Relaxed crystal structures

Cu2ZnGeTeS3 (Cm), relaxed in HSE06:
{"group": "Cm", "cell": {"a": 7.835, "b": 7.677, "c": 6.743, "beta": 124.79}, "sites": [["Cu", "4b", 0, 0.2202, 0], ["Zn", "2a", 0.492, 0, 0.4584], ["Ge", "2a", 0.9694, 0, 0.4674], ["Te", "2a", 0.3654, 0, 0.7446], ["S", "2a", 0.859, 0, 0.7106], ["S", "4b", 0.3586, 0.2625, 0.2224]]}

Cu2BeGeSe4 (I-42m), relaxed in HSE06:
{"group": "I-42m", "cell": {"a": 5.367, "c": 11.359}, "sites": [["Cu", "4d", 0, 0.5, 0.25], ["Be", "2a", 0, 0, 0], ["Ge", "2b", 0, 0, 0.5], ["Se", "8i", 0.2394, 0.2394, 0.1198]]}

Cu2BeGeSe4 (I-4), relaxed in HSE06:
{"group": "I-4", "cell": {"a": 5.539, "c": 10.656}, "sites": [["Cu", "2a", 0, 0, 0], ["Cu", "2c", 0, 0.5, 0.25], ["Be", "2b", 0, 0, 0.5], ["Ge", "2d", 0, 0.5, 0.75], ["Se", "8g", 0.2324, 0.2393, 0.6186]]}

Cu2ZnGeTeS3 (P1), relaxed in HSE06:
{"group": "P1", "cell": {"a": 5.526, "b": 5.548, "c": 6.707, "alpha": 65.13, "beta": 66.44, "gamma": 90.57}, "sites": [["Cu", "1a", 0.028, 0.028, 0.981], ["Cu", "1a", 0.7453, 0.2053, 0.5298], ["Zn", "1a", 0.4741, 0.4751, 0.9906], ["Ge", "1a", 0.2199, 0.7476, 0.5138], ["Te", "1a", 0.6236, 0.6213, 0.2518], ["S", "1a", 0.105, 0.101, 0.2704], ["S", "1a", 0.8745, 0.3766, 0.7533], ["S", "1a", 0.3487, 0.8561, 0.7534]]}

Cu2ZnGeS4 (I-4), relaxed in HSE06:
{"group": "I-4", "cell": {"a": 5.357, "c": 10.554}, "sites": [["Cu", "2a", 0, 0, 0], ["Cu", "2c", 0, 0.5, 0.25], ["Zn", "2b", 0, 0, 0.5], ["Ge", "2d", 0, 0.5, 0.75], ["S", "8g", 0.2444, 0.2605, 0.628]]}
